Relaxed structures from a DFT study of these cases:
- tricarbonyl(2,3-dimethylbutadiene)ruthenium adsorbed on a full inhibitor layer of bis(dimethylamino)dimethylsilane (bound by SiMe2(NMe2)2 → SiC6H17N2* + ½ H2; 1.9 per nm²) on bare Ru(0001)
- the reaction Ru(dmbd)(CO)3 → Ru(dmbd)(CO)2* + CO* (Ru(dmbd)(CO)3 = tricarbonyl(2,3-dimethylbutadiene)ruthenium) at a full inhibitor layer of bis(dimethylamino)dimethylsilane (bound by SiMe2(NMe2)2 → SiC6H17N2* + ½ H2; 1.9 per nm²) on bare Ru(0001)
- the reaction Ru(dmbd)(CO)3 → C9H9O3Ru* + H* (by C-H scission; Ru(dmbd)(CO)3 = tricarbonyl(2,3-dimethylbutadiene)ruthenium) at a full inhibitor layer of bis(dimethylamino)dimethylsilane (bound by SiMe2(NMe2)2 → SiC6H17N2* + ½ H2; 1.9 per nm²) on bare Ru(0001)
- the reaction [C6H17N2Si]* + Ru(dmbd)(CO)3 → [C6H17N2Si]Ru(dmbd)(CO)2* + CO (Ru(dmbd)(CO)3 = tricarbonyl(2,3-dimethylbutadiene)ruthenium) at a full inhibitor layer of bis(dimethylamino)dimethylsilane (bound by SiMe2(NMe2)2 → SiC6H17N2* + ½ H2; 1.9 per nm²) on bare Ru(0001)
- tricarbonyl(2,3-dimethylbutadiene)ruthenium adsorbed on a full inhibitor layer of bis(dimethylamino)dimethylsilane (bound by SiMe2(NMe2)2 → SiC6H17N2* + ½ H2; 1.9 per nm²), less one molecule per cell, on bare Ru(0001)
- the reaction Ru(dmbd)(CO)3 → Ru(dmbd)(CO)2* + CO* (Ru(dmbd)(CO)3 = tricarbonyl(2,3-dimethylbutadiene)ruthenium) at a full inhibitor layer of bis(dimethylamino)dimethylsilane (bound by SiMe2(NMe2)2 → SiC6H17N2* + ½ H2; 1.9 per nm²), less one molecule per cell, on bare Ru(0001)

They can include metastable forms and reference structures, such as a clean host or a free molecule. Learned potentials proposed many of the starting structures, and made any amorphous part.

A slab (C27H61N6O3Ru101Si3), relaxed in r2SCAN+rVV10 with the first 50 atoms held:
201
Lattice="13.485 0 0 -6.7425 11.6784 0 0 0 30" pbc="T T F"
Ru 0 1.557 6
Ru 2.697 1.557 6
Ru 5.394 1.557 6
Ru 8.091 1.557 6
Ru 10.788 1.557 6
Ru -1.349 3.893 6
Ru 1.348 3.893 6
Ru 4.045 3.893 6
Ru 6.742 3.893 6
Ru 9.439 3.893 6
Ru -2.697 6.229 6
Ru 0 6.229 6
Ru 2.697 6.229 6
Ru 5.394 6.229 6
Ru 8.091 6.229 6
Ru -4.046 8.564 6
Ru -1.349 8.564 6
Ru 1.348 8.564 6
Ru 4.045 8.564 6
Ru 6.742 8.564 6
Ru -5.394 10.9 6
Ru -2.697 10.9 6
Ru 0 10.9 6
Ru 2.697 10.9 6
Ru 5.394 10.9 6
Ru 1.348 0.779 8.126
Ru 4.045 0.779 8.126
Ru 6.742 0.779 8.126
Ru 9.439 0.779 8.126
Ru 12.136 0.779 8.126
Ru 0 3.114 8.126
Ru 2.697 3.114 8.126
Ru 5.394 3.114 8.126
Ru 8.091 3.114 8.126
Ru 10.788 3.114 8.126
Ru -1.349 5.45 8.126
Ru 1.348 5.45 8.126
Ru 4.045 5.45 8.126
Ru 6.742 5.45 8.126
Ru 9.439 5.45 8.126
Ru -2.697 7.786 8.126
Ru 0 7.786 8.126
Ru 2.697 7.786 8.126
Ru 5.394 7.786 8.126
Ru 8.091 7.786 8.126
Ru -4.046 10.121 8.126
Ru -1.349 10.121 8.126
Ru 1.348 10.121 8.126
Ru 4.045 10.121 8.126
Ru 6.742 10.121 8.126
Ru 8.086 1.547 10.246
Ru 2.691 1.559 10.243
Ru 5.399 1.554 10.242
Ru 10.797 1.555 10.247
Ru 1.346 3.888 10.245
Ru 9.448 3.892 10.248
Ru -2.704 6.236 10.244
Ru 2.707 6.212 10.241
Ru 5.398 6.22 10.244
Ru -1.354 8.565 10.239
Ru 1.335 8.576 10.249
Ru 4.055 8.562 10.24
Ru 6.745 8.577 10.242
Ru -2.694 10.902 10.248
Ru -0.014 1.56 10.275
Ru -1.343 3.88 10.254
Ru 4.064 3.89 10.254
Ru 6.736 3.905 10.256
Ru -0.011 6.23 10.253
Ru 8.091 6.23 10.264
Ru -4.037 8.56 10.264
Ru -5.401 10.904 10.258
Ru 0.008 10.901 10.252
Ru 2.685 10.892 10.261
Ru 5.396 10.909 10.274
Ru 6.754 0.733 12.271
Ru 1.359 0.768 12.284
Ru 4.037 0.783 12.268
Ru 9.411 0.788 12.288
Ru 2.716 3.082 12.262
Ru 5.42 3.069 12.348
Ru 8.102 3.12 12.259
Ru 10.768 3.169 12.323
Ru 4.011 5.417 12.322
Ru -1.322 5.48 12.276
Ru 1.327 5.474 12.262
Ru 9.434 5.464 12.296
Ru 0.001 7.742 12.281
Ru 2.672 7.774 12.268
Ru 5.432 7.798 12.277
Ru 8.096 7.826 12.292
Ru -1.353 10.12 12.332
Ru 4.046 10.086 12.295
Ru 6.761 10.125 12.294
Ru -4.085 10.16 12.303
Ru 12.108 0.777 12.391
Ru 0.033 3.134 12.386
Ru 6.743 5.491 12.373
Ru 1.409 10.066 12.41
Ru -2.644 7.857 12.459
H -4.028 7.04 13.359
H 2.79 8.038 14.103
C 2.59 9.191 14.11
H 3.66 9.569 14.231
H 7.78 3.427 14.3
H 5.007 7.28 14.329
C -1.995 9.015 14.341
H -1.393 9.985 14.251
H 9.644 1.288 14.353
C 10.677 3.608 14.427
C 3.696 5.121 14.439
H 7.37 1.693 14.531
N 5.734 3.01 14.571
H 2.998 4.3 14.627
H 6.679 7.919 14.588
N 11.71 0.865 14.674
H 1.229 1.321 14.691
N 0.092 3.115 14.676
H -2.616 4.661 14.66
H 1.135 4.946 14.746
N 6.527 5.813 14.668
H -3.388 11.381 14.706
H 5.185 0.998 14.809
C 7.139 2.711 14.848
H -1.304 8.309 14.795
H 3.274 11.277 14.809
H 9.714 3.369 14.886
H 3.258 6.007 14.906
C 5.951 7.16 14.895
H 0.765 11.317 14.904
C 10.279 0.632 14.982
H 2.124 2.786 15.033
H -0.588 5.106 15.018
H 3.869 2.14 15.062
H 8.391 6.623 15.114
H 0.39 7.35 15.106
H -4.95 10.534 15.05
H 6.792 11.569 15.091
C 4.927 1.971 15.243
C 1.179 2.279 15.214
Si 11.962 2.564 15.176
C 0.277 4.475 15.227
Si 5.281 4.635 15.166
C -3.162 9.289 15.192
C -3.875 10.548 15.208
H 5.375 10.542 15.188
H 8.35 4.881 15.282
C 7.781 5.789 15.444
C 5.758 11.54 15.418
H -2.895 6.447 15.501
H 7.393 2.809 15.916
Si 2.081 8.959 15.94
H 10.027 0.865 16.026
H 5.698 7.335 15.951
C 0.977 7.459 16.024
H -0.575 10.917 15.989
C 0.477 11.242 15.958
C -3.641 8.335 16.142
H 1.532 6.533 16.152
H 7.777 9.043 16.164
H 5.128 1.953 16.316
H 1.076 2.113 16.295
H 0.45 4.439 16.311
H 7.258 0.555 16.424
C -2.888 7.065 16.407
H 12.45 0.025 16.498
H 7.579 5.902 16.516
H -1.844 7.248 16.658
N 1.35 10.339 16.655
C -4.909 8.621 16.765
H 0.297 7.556 16.876
C 5.348 4.482 17.042
N 3.429 8.623 16.991
C 11.92 2.625 17.059
H 3.315 6.516 17.131
H -3.348 6.497 17.217
H 3.871 10.659 17.249
H 10.991 2.195 17.443
H -1.56 3.672 17.375
H 6.144 3.819 17.391
H 4.404 4.078 17.419
Ru -3.564 10.199 17.381
H 5.5 5.446 17.526
H 8.235 7.918 17.517
H -0.743 2.119 17.569
H 5.234 9.562 17.566
C 3.594 7.385 17.723
C 4.147 9.691 17.661
C -2.211 11.492 17.805
H 4.646 7.266 18.006
C -4.996 11.259 18.013
C 0.999 10.225 18.061
H -0.032 9.865 18.198
O 5.214 0.624 18.258
O 0.833 0.153 18.417
H 1.667 9.531 18.571
H 1.072 11.2 18.556
H 3.013 7.367 18.661
H 3.918 9.715 18.737
C -3.136 9.255 18.981
O -2.898 8.638 19.919

A slab (C18H51N6Ru100Si3), relaxed in r2SCAN+rVV10 with the first 50 atoms held:
178
Lattice="13.485 0 0 -6.7425 11.6784 0 0 0 25" pbc="T T F"
Ru 0 1.557 6
Ru 2.697 1.557 6
Ru 5.394 1.557 6
Ru 8.091 1.557 6
Ru 10.788 1.557 6
Ru -1.349 3.893 6
Ru 1.348 3.893 6
Ru 4.045 3.893 6
Ru 6.742 3.893 6
Ru 9.439 3.893 6
Ru -2.697 6.229 6
Ru 0 6.229 6
Ru 2.697 6.229 6
Ru 5.394 6.229 6
Ru 8.091 6.229 6
Ru -4.046 8.564 6
Ru -1.349 8.564 6
Ru 1.348 8.564 6
Ru 4.045 8.564 6
Ru 6.742 8.564 6
Ru -5.394 10.9 6
Ru -2.697 10.9 6
Ru 0 10.9 6
Ru 2.697 10.9 6
Ru 5.394 10.9 6
Ru 1.348 0.779 8.126
Ru 4.045 0.779 8.126
Ru 6.742 0.779 8.126
Ru 9.439 0.779 8.126
Ru 12.136 0.779 8.126
Ru 0 3.114 8.126
Ru 2.697 3.114 8.126
Ru 5.394 3.114 8.126
Ru 8.091 3.114 8.126
Ru 10.788 3.114 8.126
Ru -1.349 5.45 8.126
Ru 1.348 5.45 8.126
Ru 4.045 5.45 8.126
Ru 6.742 5.45 8.126
Ru 9.439 5.45 8.126
Ru -2.697 7.786 8.126
Ru 0 7.786 8.126
Ru 2.697 7.786 8.126
Ru 5.394 7.786 8.126
Ru 8.091 7.786 8.126
Ru -4.046 10.121 8.126
Ru -1.349 10.121 8.126
Ru 1.348 10.121 8.126
Ru 4.045 10.121 8.126
Ru 6.742 10.121 8.126
Ru 8.089 1.551 10.235
Ru -4.044 8.567 10.245
Ru -1.346 8.573 10.237
Ru 1.341 8.581 10.248
Ru 6.748 8.567 10.243
Ru -5.391 10.903 10.238
Ru -0.002 10.906 10.238
Ru -0.007 1.561 10.271
Ru 2.692 1.558 10.25
Ru 5.395 1.562 10.254
Ru 10.802 1.557 10.26
Ru -1.346 3.881 10.253
Ru 1.344 3.889 10.258
Ru 4.054 3.891 10.262
Ru 6.729 3.905 10.272
Ru 9.446 3.893 10.255
Ru -2.701 6.223 10.252
Ru 0 6.228 10.252
Ru 2.706 6.22 10.258
Ru 5.4 6.218 10.25
Ru 8.091 6.226 10.256
Ru 4.045 8.562 10.251
Ru -2.694 10.902 10.252
Ru 2.678 10.9 10.258
Ru 5.396 10.905 10.253
Ru 6.762 0.723 12.282
Ru 1.4 0.769 12.285
Ru 4.041 0.757 12.296
Ru 9.408 0.759 12.278
Ru 2.688 3.091 12.28
Ru 8.1 3.114 12.267
Ru -1.366 5.478 12.29
Ru 1.339 5.46 12.273
Ru 4.015 5.457 12.349
Ru 9.454 5.476 12.288
Ru -2.701 7.787 12.296
Ru -0.047 7.772 12.28
Ru 2.646 7.8 12.298
Ru 5.406 7.819 12.273
Ru 8.137 7.825 12.277
Ru -4.029 10.124 12.302
Ru -1.362 10.125 12.296
Ru 4.066 10.112 12.267
Ru 6.767 10.093 12.276
Ru 12.155 0.731 12.377
Ru 0.017 3.133 12.399
Ru 5.392 3.098 12.366
Ru 10.745 3.097 12.351
Ru 6.775 5.506 12.386
Ru 1.348 10.08 12.43
H 2.21 7.904 14.173
C 1.978 9.03 14.244
H 7.693 3.156 14.405
C 10.443 2.901 14.481
H -1.397 5.031 14.532
C 3.846 5.518 14.499
H 5.468 7.562 14.455
H 6.981 1.54 14.617
N 5.596 3.109 14.618
H 2.923 9.474 14.582
H 0.892 0.338 14.659
N 12.253 0.563 14.651
N -0.142 3.308 14.701
N 6.74 5.841 14.68
H 7.205 7.903 14.697
H 10.178 0.105 14.847
H 9.617 2.232 14.751
H 0.332 5.367 14.818
H 3.716 6.543 14.848
H 4.543 10.398 14.769
H 6.719 10.529 14.8
H 4.69 1.22 14.851
C 6.921 2.582 14.939
H 10.218 3.879 14.919
H 2.962 4.988 14.857
H 8.78 6.286 14.937
C 6.38 7.244 14.988
H 3.602 2.593 15.082
H 1.866 3.713 15.065
C -0.497 4.696 15.071
H 1.189 11.525 15.141
C 6.744 11.581 15.117
H 1.465 2.01 15.185
Si 11.982 2.251 15.187
Si 5.363 4.801 15.182
H -0.984 7.522 15.152
H -1.278 9.242 15.217
C 4.406 11.409 15.174
C 4.607 2.228 15.277
H 8.371 4.608 15.295
C 1.112 3.01 15.413
C 8.025 5.629 15.385
C -0.767 8.423 15.735
Si 1.047 8.826 15.869
H 7.148 2.633 16.014
H -0.694 4.783 16.148
H 6.189 7.38 16.065
H -6.654 11.612 16.212
C 1.034 11.556 16.225
H 4.428 11.344 16.27
H 6.733 0.189 16.403
H 4.785 2.172 16.36
H 7.926 5.877 16.449
H 0.996 3.13 16.499
H 8.426 0.661 16.647
H 3.696 8.486 16.555
H -1.222 8.319 16.725
N 1.819 7.574 16.79
N 1.325 10.27 16.798
C 11.975 2.203 17.073
C 5.452 4.7 17.066
H 3.745 6.817 17.143
C 3.194 7.761 17.2
H 0.1 6.506 17.318
H 11.054 1.726 17.419
H 6.232 4.027 17.435
H 1.604 5.577 17.419
H -0.671 1.663 17.52
H -1.508 3.213 17.49
H 4.498 4.354 17.472
H 5.644 5.681 17.506
C 1.155 6.569 17.58
H 3.273 8.13 18.237
C 1.067 10.246 18.224
H 0.027 10.519 18.467
H 1.26 9.253 18.632
H 1.222 6.781 18.66
H 1.719 10.96 18.745

A slab (C27H61N6O3Ru101Si3), relaxed in r2SCAN+rVV10 with the first 50 atoms held:
201
Lattice="13.485 0 0 -6.7425 11.6784 0 0 0 30" pbc="T T F"
Ru 0 1.557 6
Ru 2.697 1.557 6
Ru 5.394 1.557 6
Ru 8.091 1.557 6
Ru 10.788 1.557 6
Ru -1.349 3.893 6
Ru 1.348 3.893 6
Ru 4.045 3.893 6
Ru 6.742 3.893 6
Ru 9.439 3.893 6
Ru -2.697 6.229 6
Ru 0 6.229 6
Ru 2.697 6.229 6
Ru 5.394 6.229 6
Ru 8.091 6.229 6
Ru -4.046 8.564 6
Ru -1.349 8.564 6
Ru 1.348 8.564 6
Ru 4.045 8.564 6
Ru 6.742 8.564 6
Ru -5.394 10.9 6
Ru -2.697 10.9 6
Ru 0 10.9 6
Ru 2.697 10.9 6
Ru 5.394 10.9 6
Ru 1.348 0.779 8.126
Ru 4.045 0.779 8.126
Ru 6.742 0.779 8.126
Ru 9.439 0.779 8.126
Ru 12.136 0.779 8.126
Ru 0 3.114 8.126
Ru 2.697 3.114 8.126
Ru 5.394 3.114 8.126
Ru 8.091 3.114 8.126
Ru 10.788 3.114 8.126
Ru -1.349 5.45 8.126
Ru 1.348 5.45 8.126
Ru 4.045 5.45 8.126
Ru 6.742 5.45 8.126
Ru 9.439 5.45 8.126
Ru -2.697 7.786 8.126
Ru 0 7.786 8.126
Ru 2.697 7.786 8.126
Ru 5.394 7.786 8.126
Ru 8.091 7.786 8.126
Ru -4.046 10.121 8.126
Ru -1.349 10.121 8.126
Ru 1.348 10.121 8.126
Ru 4.045 10.121 8.126
Ru 6.742 10.121 8.126
Ru 2.695 1.555 10.245
Ru 8.087 1.553 10.241
Ru 2.705 6.22 10.249
Ru -1.349 8.584 10.216
Ru 6.746 8.569 10.248
Ru -5.397 10.906 10.242
Ru -0.016 10.896 10.25
Ru 2.698 10.902 10.244
Ru 5.392 10.902 10.244
Ru -0.01 1.558 10.267
Ru 5.395 1.564 10.252
Ru 10.8 1.56 10.254
Ru -1.346 3.879 10.255
Ru 1.346 3.887 10.254
Ru 4.057 3.892 10.263
Ru 6.728 3.907 10.275
Ru 9.443 3.89 10.261
Ru -2.702 6.225 10.255
Ru 0.002 6.228 10.253
Ru 5.399 6.219 10.252
Ru 8.089 6.226 10.251
Ru -4.045 8.566 10.254
Ru 1.348 8.559 10.255
Ru 4.041 8.566 10.255
Ru -2.679 10.902 10.255
Ru 6.74 0.725 12.284
Ru 1.391 0.765 12.278
Ru 4.047 0.766 12.291
Ru 9.397 0.761 12.269
Ru 2.696 3.081 12.273
Ru 8.095 3.109 12.272
Ru -1.357 5.438 12.277
Ru 1.35 5.471 12.274
Ru 9.444 5.469 12.286
Ru -2.701 7.784 12.324
Ru 0.003 7.781 12.317
Ru 2.683 7.796 12.29
Ru 5.384 7.826 12.274
Ru 8.121 7.821 12.274
Ru -4.084 10.147 12.298
Ru 1.38 10.134 12.294
Ru 4.018 10.085 12.282
Ru 6.761 10.105 12.282
Ru 12.127 0.728 12.375
Ru 0.021 3.115 12.382
Ru 5.401 3.105 12.381
Ru 10.749 3.123 12.364
Ru 4.011 5.46 12.351
Ru 6.773 5.515 12.386
Ru -1.338 10.094 12.422
C -1.364 8.633 14.039
H -2.291 7.9 14.125
H -0.466 7.883 14.138
H 7.747 3.26 14.412
H 5.382 7.574 14.447
C 10.543 3.122 14.52
C 3.804 5.515 14.499
N 12.02 0.564 14.648
N 5.653 3.172 14.647
H 7.115 7.977 14.63
H 9.881 0.47 14.714
H 7.091 1.636 14.705
N -0.014 3.166 14.66
H -1.063 5.02 14.7
N 6.715 5.902 14.681
H 3.964 10.583 14.706
H 0.7 5.155 14.765
H 1.21 9.378 14.807
H -4.235 10.281 14.751
H 6.213 10.371 14.83
H 0.586 0.049 14.861
H 4.786 1.282 14.863
H 1.492 1.686 14.882
H 9.642 2.605 14.859
H 2.034 3.349 14.901
H 10.483 4.147 14.902
H 2.958 4.921 14.851
H 3.611 6.534 14.858
H -2.714 11.158 14.88
C 6.997 2.689 14.979
H 8.729 6.432 14.95
C 6.319 7.3 14.962
H -0.23 11.267 14.996
C -0.156 4.566 15.115
C 4.014 11.611 15.095
Si 12.003 2.278 15.193
H 3.687 2.619 15.183
C 1.244 2.681 15.244
Si 5.35 4.857 15.197
C 6.353 11.395 15.203
C 4.703 2.268 15.324
H 8.405 4.734 15.276
C 8.006 5.734 15.388
C -3.5 10.697 15.475
Si -1.494 8.88 15.929
C 1.179 9.189 15.891
H 7.226 2.803 16.05
H 6.153 7.462 16.038
H -4.022 11.477 16.048
H 1.218 8.111 16.057
C -0.097 11.187 16.087
H -0.194 4.621 16.211
H -2.203 6.545 16.164
H 3.968 11.566 16.192
H 1.222 2.696 16.345
H -4.784 8.586 16.285
H 2.064 9.632 16.348
N -2.973 9.665 16.336
H 6.322 11.375 16.302
H 0.846 11.673 16.344
H 4.923 2.189 16.396
H 7.895 5.96 16.457
N -0.037 9.777 16.505
H 5.83 0.011 16.604
H -0.497 6.728 16.579
C -1.482 7.181 16.687
C -4.058 8.971 17.016
C 12.056 2.229 17.077
C 5.378 4.808 17.08
H -0.565 1.717 17.508
H 11.161 1.734 17.462
H -1.443 3.245 17.482
H 4.461 4.346 17.455
H 6.226 4.269 17.512
H 5.394 5.823 17.486
H -3.695 8.144 17.618
H 8.362 1.479 17.693
H -1.722 7.175 17.749
H -4.587 9.659 17.685
H 2.672 11.051 17.887
H 6.69 1.591 18.271
C 3.901 0.398 18.365
C 7.722 1.397 18.572
C 0.899 7.961 18.788
Ru 0.232 9.707 18.833
C 2.159 10.798 18.811
O 2.917 0.193 18.878
O 1.343 6.901 18.917
C 7.902 0.063 19.242
H 8.017 2.195 19.261
C -1.525 9.271 19.299
H 2.81 10.333 19.543
O -2.554 9.019 19.765
H 5.638 1.277 20.194
C 0.354 11.355 20.336
C 6.016 0.542 20.904
C 0.647 10.054 20.896
H 1.677 9.804 21.132
H -1.564 11.616 21.257
H -0.057 9.687 21.636
H 6.405 1.089 21.77

A slab (C26H61N6O2Ru101Si3), relaxed in r2SCAN+rVV10 with the first 50 atoms held:
199
Lattice="13.485 0 0 -6.7425 11.6784 0 0 0 30" pbc="T T F"
Ru 0 1.557 6
Ru 2.697 1.557 6
Ru 5.394 1.557 6
Ru 8.091 1.557 6
Ru 10.788 1.557 6
Ru -1.349 3.893 6
Ru 1.348 3.893 6
Ru 4.045 3.893 6
Ru 6.742 3.893 6
Ru 9.439 3.893 6
Ru -2.697 6.229 6
Ru 0 6.229 6
Ru 2.697 6.229 6
Ru 5.394 6.229 6
Ru 8.091 6.229 6
Ru -4.046 8.564 6
Ru -1.349 8.564 6
Ru 1.348 8.564 6
Ru 4.045 8.564 6
Ru 6.742 8.564 6
Ru -5.394 10.9 6
Ru -2.697 10.9 6
Ru 0 10.9 6
Ru 2.697 10.9 6
Ru 5.394 10.9 6
Ru 1.348 0.779 8.126
Ru 4.045 0.779 8.126
Ru 6.742 0.779 8.126
Ru 9.439 0.779 8.126
Ru 12.136 0.779 8.126
Ru 0 3.114 8.126
Ru 2.697 3.114 8.126
Ru 5.394 3.114 8.126
Ru 8.091 3.114 8.126
Ru 10.788 3.114 8.126
Ru -1.349 5.45 8.126
Ru 1.348 5.45 8.126
Ru 4.045 5.45 8.126
Ru 6.742 5.45 8.126
Ru 9.439 5.45 8.126
Ru -2.697 7.786 8.126
Ru 0 7.786 8.126
Ru 2.697 7.786 8.126
Ru 5.394 7.786 8.126
Ru 8.091 7.786 8.126
Ru -4.046 10.121 8.126
Ru -1.349 10.121 8.126
Ru 1.348 10.121 8.126
Ru 4.045 10.121 8.126
Ru 6.742 10.121 8.126
Ru 2.695 1.555 10.246
Ru 8.087 1.553 10.241
Ru 2.705 6.22 10.249
Ru -1.349 8.584 10.216
Ru 6.746 8.57 10.248
Ru -5.397 10.907 10.242
Ru 2.698 10.902 10.244
Ru 5.392 10.902 10.244
Ru -0.01 1.557 10.267
Ru 5.394 1.564 10.252
Ru 10.8 1.559 10.254
Ru -1.346 3.879 10.254
Ru 1.346 3.887 10.253
Ru 4.057 3.892 10.264
Ru 6.728 3.907 10.275
Ru 9.443 3.891 10.261
Ru -2.702 6.226 10.255
Ru 0.002 6.229 10.253
Ru 5.399 6.219 10.253
Ru 8.088 6.226 10.251
Ru -4.045 8.566 10.253
Ru 1.348 8.56 10.255
Ru 4.041 8.566 10.256
Ru -2.68 10.903 10.254
Ru -0.017 10.896 10.251
Ru 6.739 0.728 12.285
Ru 1.39 0.762 12.279
Ru 4.047 0.762 12.293
Ru 9.396 0.763 12.268
Ru 2.696 3.081 12.273
Ru 8.095 3.11 12.271
Ru -1.356 5.438 12.276
Ru 1.35 5.471 12.273
Ru 9.443 5.47 12.286
Ru -2.701 7.786 12.324
Ru 0.003 7.781 12.316
Ru 2.683 7.797 12.29
Ru 5.384 7.827 12.275
Ru 8.124 7.824 12.274
Ru -4.084 10.146 12.294
Ru 1.379 10.135 12.295
Ru 4.018 10.085 12.282
Ru 6.764 10.107 12.283
Ru 12.126 0.729 12.376
Ru 0.02 3.114 12.379
Ru 5.4 3.105 12.383
Ru 10.748 3.125 12.362
Ru 4.011 5.46 12.353
Ru 6.774 5.515 12.387
Ru -1.343 10.096 12.427
C -1.357 8.63 14.035
H -2.28 7.895 14.122
H -0.451 7.884 14.131
H 7.751 3.263 14.411
H 5.378 7.575 14.44
C 10.543 3.139 14.517
C 3.805 5.511 14.503
N 12.002 0.572 14.648
H 7.112 7.983 14.63
H 9.861 0.495 14.693
H 7.099 1.637 14.708
N -0.013 3.165 14.65
N 5.659 3.172 14.652
H -1.047 5.027 14.687
N 6.717 5.907 14.68
H 3.934 10.602 14.7
H 2.041 3.318 14.849
H 0.717 5.149 14.766
H 1.204 9.434 14.779
H 6.182 10.374 14.839
H 0.562 0.045 14.892
H 4.794 1.283 14.867
H 1.471 1.665 14.911
H 9.641 2.626 14.861
H 10.489 4.165 14.897
H 2.964 4.907 14.851
H 3.604 6.525 14.869
C 7.004 2.691 14.982
H 8.729 6.445 14.956
C 6.316 7.304 14.957
H -4.32 10.517 15.029
H -2.697 11.161 14.963
H -0.283 11.294 15.043
C -0.147 4.565 15.107
C 3.987 11.632 15.084
Si 11.999 2.287 15.188
H 3.695 2.617 15.195
C 1.245 2.679 15.234
Si 5.354 4.859 15.198
C 6.322 11.396 15.218
C 4.712 2.266 15.33
H 8.409 4.745 15.284
C 8.006 5.744 15.391
C -3.447 10.776 15.653
Si -1.485 8.858 15.931
C 1.192 9.219 15.859
H 6.144 7.467 16.033
H 1.253 8.138 15.998
H 7.237 2.808 16.051
H -2.156 6.507 16.147
C -0.122 11.184 16.128
H -0.192 4.617 16.202
H 3.929 11.591 16.181
H 1.238 2.743 16.331
H 2.074 9.668 16.316
H 6.272 11.374 16.316
H -3.749 11.577 16.347
H 7.558 0.004 16.378
H 4.935 2.187 16.402
H -4.856 8.712 16.41
N -2.958 9.614 16.356
H 7.891 5.973 16.459
N -0.026 9.764 16.503
H -0.452 6.722 16.562
C -1.447 7.154 16.673
H -0.935 11.657 16.677
C 12.059 2.242 17.071
C 5.392 4.813 17.08
C -4.029 8.963 17.089
H 11.179 1.722 17.46
H -0.547 1.751 17.494
H -1.464 3.256 17.477
H 4.483 4.341 17.462
H 6.248 4.283 17.506
H 5.401 5.828 17.484
H -3.69 8.051 17.574
H 8.379 1.453 17.696
H -1.683 7.141 17.736
H -4.42 9.625 17.87
H 2.71 11.029 17.898
H 6.719 1.588 18.301
C 7.75 1.366 18.583
C 0.932 7.912 18.765
Ru 0.273 9.663 18.818
C 2.189 10.767 18.816
O 1.368 6.848 18.893
C 7.918 0.023 19.237
H 8.068 2.146 19.283
C -1.492 9.248 19.283
H 2.84 10.31 19.554
O -2.52 9.022 19.766
H 5.483 1.053 20.041
C 0.352 11.304 20.313
C 5.961 0.464 20.823
C 0.666 10.015 20.887
H 1.699 9.789 21.134
H -1.54 11.515 21.291
H 6.325 1.159 21.587
H -0.039 9.633 21.62
